Relaxed surfaces of GeO2 (Pa-3)

Miller indices refer to the conventional cell with roughly a = 4.7 Å. A slab's termination, or an adsorbate's site, needn't be the most stable one. Unless it was free, the lattice is the bulk crystal's, which may come from another functional.

A (111) slab (32 Ge and 64 O atoms), relaxed in r2SCAN:
96
Lattice="6.638 0 0 0 11.4974 0 0 0 23.8928" pbc="T T F"
O 3.275 3.889 6.641
O 1.516 6.247 6.726
O 5.84 7.544 6.747
O 1.112 9.409 6.71
O 4.069 1.042 6.752
O 1.325 1.673 6.77
O 3.925 9.54 7.131
O 6.355 3.771 7.207
Ge 2.906 2.273 7.274
Ge 0.821 7.738 7.391
O 4.006 6.071 7.505
O 6.296 0.08 7.579
Ge 2.407 5.106 7.724
Ge 4.438 11.109 7.836
Ge 6.594 2.023 7.876
Ge 4.583 8.018 7.896
Ge 5.317 4.917 8.016
Ge 1.172 10.588 7.971
O 2.676 11.44 8.564
O 5.04 2.277 8.745
O 2.144 3.298 8.664
O 6.331 6.102 8.831
O 1.843 8.155 8.785
O 5.602 9.056 8.932
O 2.009 5.651 9.466
O 0.69 1.49 9.561
O 4.39 4.488 9.553
O 4.871 11.375 9.647
O 4.135 7.343 9.673
O 0.868 10.262 9.717
O 0.085 3.897 10.305
Ge 1.686 2.897 10.447
O 3.283 1.901 10.505
Ge 4.966 2.873 10.457
Ge 1.698 8.63 10.529
O 3.306 9.601 10.48
Ge 6.585 0.064 10.638
Ge 0.118 5.807 10.556
Ge 3.446 5.834 10.567
Ge 5.082 8.651 10.618
Ge 3.282 11.491 10.611
O 0.103 7.691 10.785
O 2.723 4.238 11.402
O 1.661 0.242 11.532
O 5.595 1.365 11.474
O 5.057 6.029 11.544
O 2.364 7.09 11.504
O 6.007 9.991 11.582
O 1.049 2.527 12.197
O 4.97 3.674 12.159
O 0.677 5.418 12.297
O 3.993 11.171 12.349
O 4.409 8.264 12.382
O 1.692 9.353 12.367
O 3.317 1.96 13.095
Ge 3.321 3.814 13.13
Ge 6.63 3.784 13.141
Ge 3.408 9.596 13.218
Ge 1.67 1.048 13.291
Ge 5.009 1.068 13.316
Ge 1.697 6.732 13.254
Ge 5.04 6.698 13.348
Ge 0.071 9.657 13.315
O 0.054 0.047 13.42
O 3.345 5.751 13.426
O 0.073 7.693 13.394
O 5.932 2.424 14.04
O 1.633 3.948 14.047
O 5.745 5.083 14.217
O 2.631 8.096 14.245
O 2.488 10.856 14.205
O 5.056 9.739 14.262
O 4.456 0.665 14.991
O 1.509 1.509 15.016
O 3.74 3.715 15.033
O 1.295 6.171 15.089
O 4.899 7.278 15.106
O 0.562 9.661 15.284
Ge 2.192 4.594 15.671
Ge 5.136 4.6 15.932
Ge 3.24 7.52 15.91
Ge 2.06 10.448 15.885
Ge 5.422 9.909 16.089
O 3.522 9.426 16.327
Ge 5.086 1.465 16.411
O 3.498 5.675 16.447
Ge 0.181 7.169 16.424
Ge 2.173 1.791 16.591
O 5.806 3.072 16.6
O 1.696 3.481 16.929
O 6.185 5.631 16.972
O 1.79 7.728 16.983
O 5.717 11.384 17.025
O 5.817 8.486 17.101
O 1.801 0.095 17.151
O 3.698 1.821 17.412
